Relaxed structures from a DFT study of these cases:
- solid Ga(C6H15Sb)(tBu)3 (C6H15Sb has SMILES C[CH2][Sb]([CH2]C)[CH2]C); molecular crystal, 4 formula units per primitive cell
- gaseous Ga(C6H15Sb)(tBu)3 (C6H15Sb has SMILES C[CH2][Sb]([CH2]C)[CH2]C); 4 formula units per primitive cell

They can include metastable forms, forms that only their symmetry keeps from distorting, and reference structures, such as a clean host or a free molecule. Many lattices were held, and may come from another functional.

The crystal (GaC18SbH42), relaxed in rev-vdW-DF2 with the lattice free:
{"group": "P2_1/c", "cell": {"a": 14.101, "b": 9.491, "c": 15.961, "beta": 91.08}, "sites": [["C", "4e", 0.0367, 0.5599, 0.3305], ["C", "4e", 0.0582, 0.1797, 0.4749], ["C", "4e", 0.1156, 0.1447, 0.3976], ["C", "4e", 0.1242, 0.0441, 0.7123], ["C", "4e", 0.1287, 0.5686, 0.2812], ["C", "4e", 0.1344, 0.7143, 0.2395], ["C", "4e", 0.1616, 0.5524, 0.5274], ["C", "4e", 0.204, 0.7141, 0.9667], ["C", "4e", 0.2356, 0.6318, 0.4764], ["C", "4e", 0.2648, 0.0943, 0.2252], ["C", "4e", 0.3141, 0.1731, 0.5081], ["C", "4e", 0.3211, 0.1174, 0.3065], ["C", "4e", 0.33, 0.6296, 0.5253], ["C", "4e", 0.3757, 0.5193, 0.2111], ["C", "4e", 0.3765, 0.5745, 0.3013], ["C", "4e", 0.398, 0.7331, 0.2996], ["C", "4e", 0.4221, 0.184, 0.5091], ["C", "4e", 0.4564, 0.0005, 0.8501], ["Ga", "4e", 0.2474, 0.5507, 0.3575], ["H", "4e", 0.0098, 0.6221, 0.0263], ["H", "4e", 0.0258, 0.0705, 0.2125], ["H", "4e", 0.0291, 0.0421, 0.863], ["H", "4e", 0.031, 0.6441, 0.3777], ["H", "4e", 0.0412, 0.2072, 0.9783], ["H", "4e", 0.0613, 0.0261, 0.6706], ["H", "4e", 0.0721, 0.7322, 0.1972], ["H", "4e", 0.0763, 0.1716, 0.3395], ["H", "4e", 0.0916, 0.5484, 0.4957], ["H", "4e", 0.0962, 0.1508, 0.5334], ["H", "4e", 0.1165, 0.1513, 0.7382], ["H", "4e", 0.1339, 0.0319, 0.3947], ["H", "4e", 0.1347, 0.7044, 0.9341], ["H", "4e", 0.135, 0.699, 0.7857], ["H", "4e", 0.1518, 0.6042, 0.589], ["H", "4e", 0.1836, 0.0572, 0.0407], ["H", "4e", 0.1873, 0.0435, 0.6726], ["H", "4e", 0.1957, 0.0441, 0.2361], ["H", "4e", 0.1969, 0.6636, 0.0292], ["H", "4e", 0.1981, 0.7256, 0.201], ["H", "4e", 0.251, 0.1943, 0.192], ["H", "4e", 0.2559, 0.6514, 0.9315], ["H", "4e", 0.2833, 0.2308, 0.5609], ["H", "4e", 0.2899, 0.0628, 0.5115], ["H", "4e", 0.3038, 0.0251, 0.1822], ["H", "4e", 0.3212, 0.6758, 0.5888], ["H", "4e", 0.3237, 0.5746, 0.1704], ["H", "4e", 0.3325, 0.0179, 0.3409], ["H", "4e", 0.3446, 0.7075, 0.7625], ["H", "4e", 0.3576, 0.5216, 0.5343], ["H", "4e", 0.36, 0.0946, 0.7077], ["H", "4e", 0.3852, 0.6919, 0.4944], ["H", "4e", 0.3913, 0.1633, 0.2947], ["H", "4e", 0.4016, 0.7207, 0.863], ["H", "4e", 0.4458, 0.2055, 0.0057], ["H", "4e", 0.4466, 0.535, 0.183], ["H", "4e", 0.4475, 0.1161, 0.8501], ["H", "4e", 0.4525, 0.1387, 0.5673], ["H", "4e", 0.4536, 0.1272, 0.4561], ["H", "4e", 0.462, 0.5339, 0.4159], ["H", "4e", 0.4678, 0.7469, 0.7706], ["H", "4e", 0.4742, 0.021, 0.1791], ["Sb", "4e", 0.2499, 0.2417, 0.8931]]}

A free molecule (18 C, 1 Ga, 42 H and 1 Sb atoms), relaxed in rev-vdW-DF2:
62
pbc="F F F"
H -3.156 -1.31 -1.876
H -3.683 -1.564 -0.194
H -3.298 -2.961 -1.228
H -1.644 -3.879 0.392
H -2.034 -2.564 1.525
H -0.341 -2.87 1.065
H -0.703 -1.829 -2.559
H -0.96 -3.469 -1.917
H 0.416 -2.501 -1.349
H -1.811 0.047 -3.123
H -1.305 1.664 -3.665
H -0.096 0.519 -3.034
H -3.534 1.115 -1.522
H -3.026 2.688 -2.184
H -3.025 2.422 -0.425
H 0.635 2.393 -1.456
H -0.651 3.43 -2.108
H -0.534 3.159 -0.353
H -0.803 -1.24 2.865
H -0.936 0.152 3.966
H 0.431 0.042 2.839
H -3.221 -0.697 2.083
H -3.611 0.927 1.465
H -3.238 0.695 3.19
H -1.797 2.766 1.468
H -0.129 2.375 1.956
H -1.43 2.408 3.171
H 3.501 3.402 1.438
H 1.868 3.146 0.791
H 3.287 2.844 -0.232
H 3.436 -0.751 -3.678
H 1.773 -1.042 -3.128
H 3.126 -1.898 -2.36
H 3.19 -3.099 2.475
H 1.587 -2.336 2.458
H 3.03 -1.364 2.811
H 2.546 1.217 2.309
H 3.968 0.906 1.284
H 2.649 1.169 -2.216
H 4.005 0.317 -1.44
H 2.423 -2.723 0.084
H 3.87 -1.746 0.43
C -2.992 -1.924 -0.975
C -1.377 -2.842 0.686
C -0.646 -2.439 -1.646
C -1.129 0.882 -2.896
C -2.812 1.939 -1.392
C -0.427 2.668 -1.331
C -0.651 -0.153 2.937
C -2.964 0.372 2.164
C -1.191 2.123 2.125
C 2.894 2.748 0.792
C 2.814 -0.931 -2.787
C 2.643 -2.186 2.188
C -1.526 -1.9 -0.513
C -1.355 1.46 -1.496
C -1.47 0.633 1.908
C 2.94 1.304 1.285
C 2.962 0.208 -1.781
C 2.812 -1.897 0.699
Ga -1.086 0.048 -0.025
Sb 1.785 -0.079 0.041
